Relaxed structures from a DFT study of interstitial H near the interface of amorphous HfO2 on amorphous InGaZnO4

They can include metastable forms and reference structures, such as a clean host or a free molecule. Learned potentials proposed many of the starting structures, and made any amorphous part.

A periodic cell (Ga20HHf40In20O160Zn20, charge +1), relaxed in r2SCAN:
261
Lattice="11 0 0 0 11 0 0 0 26.3517" pbc="T T T"
O 7.864 1.057 0.061
O 6.048 8.416 0.114
In 1.71 9.332 0.229
O 4.383 5.736 0.435
O 5.181 0.096 0.465
Ga 0.868 4.371 0.69
O 3.43 8.296 0.671
In 9.522 2.183 0.872
O 10.376 5.63 0.89
Zn 5.23 2.033 0.975
O 0.184 7.992 1.12
O 7.629 9.792 1.544
Zn 6.976 7.545 1.613
O 7.188 5.469 1.676
In 4.827 9.594 1.829
In 1.877 1.054 1.899
In 9.691 9.576 1.868
O 0.732 10.316 1.853
O 0.768 2.872 1.972
O 1.84 5.407 1.95
Zn 7.26 0.619 2.056
O 3.658 2.158 2.181
Ga 8.997 5.541 2.227
In 3.633 6.648 2.188
O 6.609 2.449 2.346
O 8.776 7.48 2.349
Ga 0.634 6.787 2.461
O 9.214 3.692 2.631
O 9.239 0.904 2.66
Zn 2.902 3.797 2.784
Zn 6.161 4.243 2.804
O 5.359 7.783 2.805
O 3.191 10.464 2.858
O 1.963 7.846 3.129
O 4.483 4.895 3.382
O 5.84 10.9 3.399
O 10.454 5.948 3.65
Ga 1.589 9.631 3.578
Zn 4.221 0.979 3.714
Zn 8.117 2.484 3.82
In 0.08 3.854 3.773
O 10.33 9.324 3.95
O 1.214 0.631 4.104
O 1.987 3.986 4.515
In 9.119 7.621 4.536
In 10.182 0.415 4.6
O 7.633 6.022 4.6
In 5.793 7.231 4.786
Ga 6.83 10.407 4.835
O 3.673 6.86 4.911
O 7.295 8.687 5.01
O 6.769 3.255 5.053
O 8.165 0.685 5.248
O 10.182 2.661 5.199
O 3.736 1.761 5.413
In 3.652 4.832 5.392
O 2.024 9.425 5.454
Ga 7.217 4.802 5.911
In 2.029 0.624 6.081
Zn 5.439 2.158 6.076
Ga 2.986 8.01 6.122
O 5.953 0.079 6.338
O 5.553 5.548 6.319
O 9.902 7.536 6.504
O 10.97 10.799 6.531
O 4.749 8.413 6.752
Zn 0.378 8.819 6.761
Ga 10.627 3.069 6.938
Ga 7.735 0.967 7.087
H 2.564 3.571 7.263
O 3.05 4.404 7.385
O 8.282 4.895 7.428
O 1.841 7.444 7.43
O 1.116 2.056 7.531
O 0.03 4.785 7.457
Ga 4.868 10.106 7.468
Ga 9.711 6.104 7.599
O 6.476 2.235 7.724
O 3.129 10.695 7.707
O 9.219 2.147 7.779
Zn 5.459 6.844 7.779
O 8.43 10.575 8.082
Zn 1.673 5.663 8.161
In 10.358 0.361 8.463
O 7.113 7.227 8.709
O 0.564 9.515 8.831
In 7.812 3.434 8.951
O 5.724 10.373 9.051
Zn 1.967 2.151 9.211
In 7.528 9.151 9.248
Ga 2.359 9.93 9.232
O 4.449 6.25 9.311
O 10.232 6.68 9.347
Zn 5.524 1.36 9.419
O 3.912 2.629 9.476
Ga 4.206 4.433 9.817
O 3.644 8.838 9.961
O 2.273 5.402 10.118
Ga 10.864 8.337 10.087
O 6.144 4.43 10.188
O 2.138 0.394 10.29
O 7.196 1.907 10.285
O 10.104 0.935 10.422
O 9.061 3.944 10.566
In 6.341 6.586 10.609
Ga 3.11 7.121 10.565
O 9.241 9.053 10.611
Ga 9.636 5.671 10.793
O 1.416 2.703 10.991
O 1.373 7.924 11.08
O 6.477 8.753 11.097
Ga 4.908 9.81 11.075
O 5.062 0.644 11.279
In 8.314 0.581 11.363
Zn 0.639 0.578 11.583
In 3.39 1.771 11.564
O 8.203 6.422 11.644
Ga 1.679 4.388 11.654
Zn 6.754 3.278 11.763
O 3.671 4.006 11.809
O 10.978 5.159 11.94
O 4.527 6.747 11.881
In 9.806 3.195 12.451
In 8.608 8.434 12.588
O 0.242 9.933 12.577
O 4.214 9.409 12.761
O 7.927 2.127 12.893
Ga 4.482 5.237 12.909
Ga 1.058 8.324 12.982
O 8.072 10.478 13.053
O 10.82 1.581 13.197
O 6.186 4.514 13.187
O 2.693 1.016 13.345
O 2.02 6.692 13.436
O 10.405 7.455 13.372
Zn 5.526 8.28 13.485
O 1.38 3.944 13.552
Zn 7.77 5.775 13.735
O 7.209 7.606 13.836
O 9.417 4.571 13.995
Zn 10.317 10.735 14
Hf 0.24 5.701 14.136
Zn 3.307 10.302 14.173
Hf 1.473 2.138 14.469
Hf 7.444 0.947 14.658
O 4.219 5.467 14.714
O 1.851 8.856 14.733
O 5.678 2.249 15.083
Hf 2.985 7.131 15.27
O 4.713 8.193 15.307
Hf 5.671 4.223 15.419
O 9.008 10.889 15.415
O 0.708 0.331 15.519
O 8.461 2.356 15.723
O 7.352 5.188 15.667
O 6.108 10.814 15.723
O 2.915 2.622 15.847
O 1.645 5.648 15.828
O 0.125 2.829 15.892
O 10.201 6.014 15.904
O 3.377 10.713 16.065
Hf 9.192 4.271 16.209
Hf 4.534 1.256 16.535
Hf 10.046 1.184 16.591
Hf 1.304 9.733 16.725
Hf 5.832 9.028 16.778
O 7.513 8.051 16.925
O 2.395 7.853 17.128
O 10.801 8.261 17.128
O 5.386 4.287 17.349
Hf 1.78 3.365 17.476
Hf 0.594 6.414 17.452
O 10.883 4.334 17.653
O 10.491 10.609 17.82
O 5.08 7.399 17.905
O 5.856 1.469 18.036
O 8.304 4.628 17.968
Hf 9.037 8.761 18.137
Hf 6.743 6.11 18.167
O 9.336 1.994 18.3
O 3.473 2.284 18.266
O 2.256 10.262 18.348
O 5.105 9.919 18.52
O 1.027 1.96 18.602
O 2.113 5.153 18.552
O 7.962 10.41 18.559
Hf 3.543 8.498 19.015
Hf 5.213 3.215 19.16
O 8.115 7.194 19.201
Hf 9.824 3.795 19.315
O 10.584 6.128 19.317
Hf 9.663 0.427 19.643
Hf 2.555 0.843 19.677
O 5.841 5.293 19.712
O 1.66 7.775 19.68
Hf 6.309 0.25 19.75
O 9.979 8.939 19.972
O 6.842 2.503 20.16
O 4.556 1.274 20.368
Hf 1.385 5.771 20.377
O 0.511 0.177 20.604
O 8.634 4.792 20.554
O 2.992 9.928 20.61
O 0.433 4.03 20.711
O 4.261 7.596 20.656
O 9.688 2.21 20.762
O 4.157 3.833 20.79
O 8.105 0.177 20.923
Hf 9.258 6.708 20.917
Hf 0.793 9.129 21.036
O 2.264 2 21.37
O 5.978 9.928 21.441
Hf 4.672 5.722 21.594
Hf 7.521 3.544 21.732
O 0.165 7.03 21.747
Hf 0.378 2.239 21.871
O 7.894 7.84 21.854
O 2.547 5.936 21.989
Hf 4.115 2.335 22.319
O 6.513 5.209 22.289
Hf 4.177 9.228 22.252
Hf 7.891 9.789 22.395
O 2.077 8.693 22.6
O 10.064 9.561 22.567
O 4.021 0.227 22.834
O 6.149 2.42 22.87
O 8.965 5.676 22.869
O 5.086 7.393 23.088
O 4.149 4.292 23.211
O 8.695 2.916 23.257
O 0.606 0.822 23.45
O 0.398 3.406 23.513
Hf 1.53 6.968 23.452
Hf 7.245 6.736 23.554
O 8.505 0.132 24.009
O 7.247 8.77 24.118
O 3.247 2.119 24.288
Hf 9.688 4.429 24.336
Hf 10.386 10.432 24.368
O 3.953 9.271 24.506
O 6.11 0.311 24.564
Hf 7.293 2.002 24.576
O 0.095 6.028 24.606
O 2.953 6.35 24.703
Hf 4.112 0.245 24.861
O 5.886 5.845 24.878
O 0.602 8.64 24.88
Hf 1.198 2.075 24.998
Hf 4.01 4.365 25.176
O 8.475 6.352 25.272
Hf 4.581 7.431 25.314
O 8.246 3.601 25.624
O 5.57 3.07 25.713
Hf 7.258 10.031 25.789
O 10.781 0.828 25.918
O 10.744 3.367 25.916
Hf 10.144 7.291 25.855
O 9.288 9.266 25.903
O 2.267 3.7 26.008
O 2.37 0.392 26.114
Zn 6.893 4.873 26.217

A periodic cell (Ga20HHf40In20O160Zn20, charge +1), relaxed in r2SCAN:
261
Lattice="11 0 0 0 11 0 0 0 26.3517" pbc="T T T"
O 7.861 1.042 0.056
O 6.054 8.406 0.089
In 1.725 9.324 0.224
O 4.394 5.71 0.435
O 5.176 0.093 0.457
Ga 0.897 4.348 0.711
O 3.439 8.275 0.663
In 9.521 2.179 0.861
O 10.402 5.613 0.897
Zn 5.233 2.024 0.98
O 0.213 7.98 1.112
O 7.629 9.774 1.53
Zn 6.998 7.533 1.577
O 7.202 5.454 1.654
In 4.84 9.578 1.813
In 9.705 9.574 1.842
O 0.754 10.311 1.848
In 1.896 1.056 1.898
O 0.786 2.867 1.995
O 1.858 5.381 1.987
Zn 7.268 0.604 2.054
O 3.672 2.168 2.203
Ga 9.007 5.523 2.234
In 3.64 6.619 2.188
O 8.796 7.465 2.312
O 6.613 2.439 2.364
Ga 0.654 6.781 2.463
O 9.255 0.871 2.617
O 9.228 3.674 2.633
Zn 6.149 4.245 2.763
O 5.37 7.757 2.763
O 3.208 10.461 2.838
Zn 2.947 3.788 2.9
O 1.985 7.838 3.136
O 5.849 10.874 3.39
O 4.522 4.896 3.463
O 10.47 5.942 3.645
Ga 1.622 9.629 3.571
Zn 4.235 0.955 3.718
Zn 8.115 2.489 3.825
In 0.11 3.861 3.784
O 10.338 9.305 3.917
O 1.226 0.643 4.097
In 10.183 0.399 4.546
O 7.68 5.976 4.522
In 9.128 7.615 4.508
O 2 4.023 4.601
In 5.811 7.167 4.715
Ga 6.832 10.379 4.834
O 3.702 6.84 4.94
O 7.286 8.651 4.991
O 6.811 3.224 5.121
O 8.167 0.672 5.211
O 10.182 2.652 5.178
O 3.723 1.756 5.402
O 2.087 9.454 5.442
In 3.662 4.831 5.547
Ga 7.269 4.811 5.887
In 2.008 0.649 6.09
Zn 5.412 2.184 6.071
Ga 3.022 8.022 6.118
O 5.956 0.114 6.315
O 5.653 5.621 6.325
O 10.968 10.729 6.442
O 9.913 7.528 6.47
O 4.751 8.503 6.74
Zn 0.419 8.776 6.703
Ga 10.563 3.071 6.923
Ga 7.688 1.012 7.042
O 8.331 4.9 7.404
O 1.821 7.419 7.36
O 0.04 4.766 7.465
Ga 4.865 10.176 7.473
O 0.911 1.952 7.646
O 3.308 4.539 7.591
Ga 9.74 6.123 7.596
O 9.135 2.158 7.75
Zn 5.612 7.008 7.707
O 3.151 10.825 7.728
O 6.41 2.243 7.761
O 8.37 10.577 8.004
Zn 1.723 5.609 8.057
In 10.297 0.27 8.332
H 3.433 2.534 8.68
O 7.239 7.265 8.699
O 0.611 9.544 8.809
In 7.785 3.486 8.937
O 5.732 10.399 9.061
Ga 2.355 10.105 9.25
Ga 4.201 4.683 9.265
O 4.535 6.563 9.259
O 10.265 6.707 9.329
In 7.543 9.199 9.274
Zn 5.614 1.367 9.465
Zn 1.003 2.191 9.493
O 3.958 2.744 9.469
O 6.057 4.495 10.025
O 3.584 9.003 10.035
O 2.438 5.457 10.12
Ga 10.901 8.359 10.055
O 2.042 0.566 10.296
O 10.282 0.982 10.298
O 7.266 1.951 10.316
Ga 3.16 7.222 10.545
O 9.077 3.975 10.569
In 6.339 6.623 10.574
O 9.286 9.119 10.57
Ga 9.634 5.715 10.774
O 1.243 2.912 11.141
O 1.375 7.925 11.091
O 6.475 8.796 11.095
Ga 4.929 9.905 11.086
O 4.957 0.76 11.239
In 8.536 0.733 11.398
In 3.278 1.897 11.526
O 8.197 6.473 11.606
Zn 0.692 0.432 11.721
Zn 6.804 3.323 11.743
Ga 1.734 4.591 11.724
O 10.994 5.3 11.935
O 4.54 6.776 11.888
O 3.493 3.944 12.13
In 9.976 3.288 12.477
In 8.602 8.475 12.539
O 0.131 9.84 12.6
O 4.284 9.494 12.779
O 7.971 2.195 12.908
Ga 4.497 5.241 12.88
Ga 1.023 8.261 12.98
O 8.098 10.532 12.991
O 6.213 4.551 13.136
O 2.492 0.957 13.226
O 10.699 1.483 13.163
O 2.004 6.609 13.41
O 10.356 7.465 13.437
Zn 5.532 8.29 13.476
O 1.088 3.889 13.627
Zn 7.771 5.823 13.758
O 7.231 7.652 13.83
O 9.369 4.61 14.011
Zn 10.2 10.665 14.021
Zn 3.262 10.325 14.13
Hf 0.181 5.726 14.192
Hf 1.374 2.079 14.484
Hf 7.389 0.978 14.615
O 4.253 5.491 14.708
O 1.858 8.817 14.683
O 5.619 2.248 15.037
Hf 2.992 7.114 15.251
O 4.708 8.198 15.298
Hf 5.671 4.224 15.4
O 8.885 10.852 15.428
O 0.611 0.279 15.495
O 8.372 2.345 15.737
O 7.332 5.211 15.707
O 6.046 10.821 15.697
O 2.83 2.58 15.817
O 1.629 5.661 15.83
O 0.02 2.756 15.916
O 10.168 6.004 15.966
O 3.293 10.74 16.019
Hf 9.179 4.238 16.224
Hf 4.514 1.24 16.51
Hf 9.945 1.126 16.59
Hf 1.309 9.724 16.708
Hf 5.848 9.016 16.757
O 7.527 8.037 16.909
O 2.415 7.852 17.109
O 10.816 8.25 17.125
O 5.347 4.24 17.316
Hf 1.761 3.332 17.485
Hf 0.606 6.404 17.472
O 10.889 4.31 17.652
O 10.482 10.588 17.823
O 5.099 7.385 17.886
O 5.845 1.45 18.013
O 8.301 4.58 17.982
Hf 6.761 6.088 18.134
Hf 9.043 8.74 18.127
O 3.462 2.253 18.241
O 9.322 1.966 18.312
O 2.248 10.252 18.334
O 5.095 9.906 18.487
O 7.96 10.387 18.548
O 2.118 5.121 18.551
O 1.02 1.967 18.663
Hf 3.554 8.476 18.993
Hf 5.21 3.192 19.14
O 8.127 7.16 19.181
Hf 9.841 3.765 19.321
O 10.591 6.094 19.323
Hf 6.311 0.236 19.732
Hf 9.672 0.401 19.651
Hf 2.558 0.822 19.675
O 5.849 5.26 19.677
O 1.662 7.743 19.651
O 9.98 8.91 19.967
O 6.837 2.473 20.144
O 4.554 1.256 20.352
Hf 1.397 5.743 20.381
O 0.519 0.145 20.607
O 8.65 4.762 20.56
O 4.267 7.568 20.634
O 2.998 9.898 20.592
O 0.44 4.012 20.728
O 9.697 2.184 20.769
O 4.159 3.815 20.777
O 8.104 0.159 20.914
Hf 9.265 6.685 20.913
Hf 0.804 9.097 21.02
O 2.273 1.975 21.372
O 5.98 9.908 21.419
Hf 4.682 5.701 21.577
Hf 7.519 3.515 21.717
O 0.176 7.012 21.74
O 7.892 7.819 21.837
Hf 0.388 2.214 21.872
O 2.56 5.922 21.988
Hf 4.184 9.209 22.239
Hf 4.121 2.318 22.311
O 6.524 5.191 22.27
Hf 7.897 9.767 22.383
O 2.083 8.676 22.587
O 10.062 9.542 22.559
O 4.028 0.206 22.822
O 6.153 2.396 22.861
O 8.978 5.673 22.872
O 5.092 7.378 23.075
O 4.16 4.274 23.202
O 8.69 2.91 23.252
O 0.617 0.8 23.449
O 0.4 3.383 23.514
Hf 7.254 6.719 23.545
Hf 1.538 6.955 23.451
O 8.511 0.115 24.004
O 7.266 8.75 24.107
O 3.257 2.103 24.279
Hf 9.702 4.41 24.333
Hf 10.395 10.412 24.359
O 3.953 9.253 24.497
O 6.116 0.289 24.552
Hf 7.296 1.984 24.572
O 0.101 6.013 24.601
O 2.958 6.329 24.7
Hf 4.118 0.228 24.852
O 5.891 5.828 24.866
O 0.612 8.623 24.874
Hf 1.205 2.058 25.001
Hf 4.021 4.344 25.171
O 8.481 6.33 25.277
Hf 4.584 7.414 25.305
O 8.267 3.575 25.627
O 5.582 3.048 25.707
Hf 7.271 10.017 25.777
O 10.781 0.813 25.91
O 10.765 3.356 25.924
Hf 10.156 7.267 25.862
O 9.301 9.248 25.9
O 2.282 3.678 26.008
O 2.377 0.387 26.107
Zn 6.921 4.868 26.195

A periodic cell (Ga20HHf40In20O160Zn20, charge +1), relaxed in r2SCAN:
261
Lattice="11 0 0 0 11 0 0 0 26.3517" pbc="T T T"
O 7.877 1.076 0.069
O 6.037 8.433 0.118
In 1.707 9.356 0.245
O 4.383 5.715 0.417
O 5.191 0.117 0.464
Ga 0.859 4.371 0.709
O 3.421 8.3 0.658
In 9.547 2.167 0.884
O 10.365 5.611 0.85
Zn 5.222 2.049 0.97
O 0.198 7.968 1.164
O 7.636 9.8 1.544
O 7.167 5.442 1.647
Zn 6.94 7.493 1.579
In 4.86 9.591 1.814
In 1.884 1.086 1.884
In 9.69 9.527 1.886
O 0.747 10.309 1.893
O 0.729 2.865 1.967
O 1.82 5.401 2.012
Zn 7.262 0.613 2.087
In 3.612 6.631 2.124
O 3.646 2.234 2.189
Ga 8.991 5.529 2.177
O 8.727 7.441 2.338
O 6.563 2.427 2.377
O 9.207 3.698 2.597
Ga 0.657 6.824 2.554
O 9.219 0.94 2.704
Zn 6.161 4.229 2.813
O 5.305 7.748 2.782
O 3.239 10.543 2.789
Zn 2.963 3.853 2.915
O 2.02 7.863 3.194
O 5.852 10.863 3.421
O 4.548 4.951 3.506
Ga 1.74 9.683 3.581
Zn 4.295 1.045 3.682
O 10.436 5.946 3.651
Zn 8.165 2.465 3.806
In 0.066 3.852 3.76
O 10.199 9.267 3.96
O 1.205 0.632 4.089
In 9.006 7.568 4.542
In 10.171 0.332 4.604
O 1.952 3.979 4.588
O 7.568 5.885 4.581
In 5.68 6.965 4.687
Ga 6.774 10.267 4.873
O 7.122 8.511 5.029
O 6.855 3.11 5.099
O 3.619 6.69 5.121
O 10.148 2.642 5.164
O 8.167 0.483 5.295
O 3.762 1.882 5.378
O 2.28 9.554 5.414
In 3.581 4.643 5.659
Ga 7.22 4.681 5.935
In 2.028 0.688 6.04
Zn 5.494 2.042 6.09
Ga 2.931 8.003 6.144
O 5.552 5.352 6.45
O 5.899 10.993 6.352
O 9.806 7.502 6.502
O 0.008 10.716 6.51
Ga 10.614 3.076 6.893
O 4.63 8.396 6.883
Zn 0.265 8.791 6.863
Ga 7.79 0.875 7.095
O 8.32 4.811 7.414
O 1.684 7.454 7.357
O 1.019 1.973 7.531
O 0.042 4.77 7.482
Ga 4.814 10.076 7.523
Ga 9.685 6.069 7.593
O 6.525 2.128 7.743
O 9.242 2.103 7.737
O 3.112 4.362 7.748
Zn 5.548 6.887 7.7
O 3.149 10.899 7.738
Zn 1.673 5.713 8.2
O 8.492 10.557 8.168
In 10.481 0.42 8.461
H 3.004 0.334 8.604
O 7.174 7.217 8.678
Zn 2.126 2.821 8.836
In 7.9 3.328 8.945
O 0.433 9.481 8.883
O 5.685 10.317 9.091
Ga 4.482 4.335 9.177
O 4.561 6.213 9.264
In 7.482 9.149 9.264
O 4.051 2.533 9.404
O 10.116 6.683 9.358
Zn 5.622 1.278 9.457
O 6.234 4.356 9.984
O 3.639 8.726 9.992
Ga 2.005 9.542 9.962
Ga 10.609 8.336 10.097
O 2.115 5.643 10.169
O 2.178 0.287 10.303
O 7.269 1.826 10.328
O 10.138 0.971 10.422
Ga 3.328 6.967 10.536
O 9.065 3.914 10.581
In 6.402 6.502 10.562
O 1.475 2.798 10.693
O 9.097 9.138 10.725
Ga 9.626 5.634 10.81
O 1.222 8.177 11.038
O 6.421 8.681 11.099
Ga 4.898 9.794 11.091
O 5.052 0.624 11.308
In 8.416 0.485 11.4
In 3.366 1.804 11.406
Zn 0.685 0.719 11.564
Ga 1.701 4.406 11.579
Zn 6.736 3.15 11.732
O 8.2 6.4 11.661
O 3.586 3.953 11.826
O 10.976 5.154 11.937
O 4.633 6.665 11.895
In 9.774 3.204 12.475
O 0.254 10.047 12.595
In 8.519 8.424 12.692
O 4.117 9.354 12.732
O 7.973 2.079 12.911
Ga 4.486 5.112 12.861
Ga 0.997 8.411 13.006
O 6.193 4.405 13.116
O 7.983 10.455 13.107
O 10.882 1.652 13.181
O 2.69 1.07 13.251
O 10.37 7.493 13.342
O 1.978 6.777 13.389
Zn 5.431 8.174 13.42
O 1.386 3.979 13.515
Zn 7.72 5.715 13.69
O 7.118 7.531 13.859
O 9.41 4.601 13.987
Zn 10.392 10.819 14.04
Hf 0.249 5.721 14.095
Zn 3.292 10.364 14.12
Hf 1.547 2.199 14.443
Hf 7.478 0.951 14.676
O 4.235 5.493 14.653
O 1.823 8.898 14.741
O 5.718 2.256 15.106
Hf 2.973 7.161 15.223
O 4.698 8.208 15.289
Hf 5.634 4.228 15.427
O 9.07 10.928 15.424
O 0.762 0.383 15.529
O 7.329 5.165 15.632
O 8.523 2.381 15.722
O 2.988 2.679 15.826
O 1.657 5.67 15.788
O 6.14 10.828 15.752
O 0.195 2.869 15.876
O 10.216 6.043 15.875
O 3.4 10.744 16.018
Hf 9.188 4.309 16.185
Hf 4.567 1.26 16.538
Hf 10.106 1.24 16.604
Hf 5.831 9.031 16.75
Hf 1.314 9.756 16.716
O 7.524 8.076 16.918
O 2.401 7.867 17.105
O 10.807 8.285 17.124
O 5.383 4.313 17.355
Hf 0.602 6.434 17.421
Hf 1.798 3.389 17.45
O 10.887 4.356 17.635
O 10.506 10.635 17.823
O 8.305 4.67 17.947
O 5.085 7.417 17.901
O 5.88 1.493 18.05
Hf 9.047 8.788 18.132
Hf 6.744 6.136 18.175
O 9.343 2.022 18.304
O 3.484 2.298 18.259
O 2.293 10.284 18.326
O 2.117 5.176 18.527
O 5.119 9.94 18.501
O 1.035 1.966 18.554
O 7.98 10.437 18.573
Hf 3.554 8.519 19
Hf 5.223 3.232 19.162
O 8.115 7.226 19.201
Hf 9.83 3.827 19.3
O 10.594 6.152 19.3
Hf 9.664 0.456 19.64
Hf 6.321 0.266 19.748
Hf 2.561 0.863 19.665
O 5.842 5.321 19.716
O 1.673 7.801 19.672
O 9.988 8.942 19.973
O 6.851 2.534 20.172
O 4.564 1.294 20.366
Hf 1.393 5.794 20.355
O 8.633 4.822 20.53
O 0.516 0.198 20.591
O 4.27 7.624 20.649
O 2.995 9.953 20.604
O 0.444 4.051 20.692
O 9.696 2.242 20.757
O 4.158 3.852 20.781
O 8.114 0.198 20.935
Hf 9.268 6.734 20.901
Hf 0.801 9.149 21.028
O 2.269 2.018 21.363
O 5.987 9.944 21.442
Hf 4.68 5.744 21.584
Hf 7.549 3.572 21.737
O 0.173 7.044 21.737
Hf 0.383 2.266 21.868
O 7.911 7.857 21.861
O 2.554 5.956 21.972
Hf 4.182 9.251 22.242
Hf 4.127 2.356 22.309
O 6.518 5.228 22.287
Hf 7.898 9.805 22.4
O 2.079 8.713 22.598
O 10.075 9.573 22.572
O 4.027 0.254 22.833
O 6.166 2.447 22.875
O 8.966 5.662 22.854
O 5.083 7.413 23.081
O 8.728 2.91 23.25
O 4.151 4.311 23.197
O 0.603 0.839 23.45
Hf 1.537 6.98 23.435
O 0.42 3.428 23.509
Hf 7.264 6.747 23.553
O 8.519 0.137 24.026
O 7.25 8.785 24.124
O 3.261 2.151 24.295
Hf 9.697 4.443 24.338
Hf 10.403 10.434 24.373
O 3.967 9.294 24.497
O 6.124 0.326 24.563
Hf 7.32 2.009 24.565
O 0.106 6.043 24.591
O 2.958 6.359 24.694
Hf 4.127 0.265 24.86
O 5.897 5.875 24.872
O 0.617 8.652 24.899
Hf 1.201 2.088 24.994
Hf 3.988 4.362 25.159
O 8.498 6.383 25.252
Hf 4.584 7.447 25.282
O 8.237 3.626 25.595
O 5.566 3.092 25.716
Hf 7.276 10.047 25.795
O 10.807 0.817 25.933
O 10.741 3.355 25.909
Hf 10.167 7.289 25.863
O 9.305 9.267 25.918
O 2.25 3.72 26.012
O 2.384 0.412 26.116
Zn 6.838 4.831 26.204
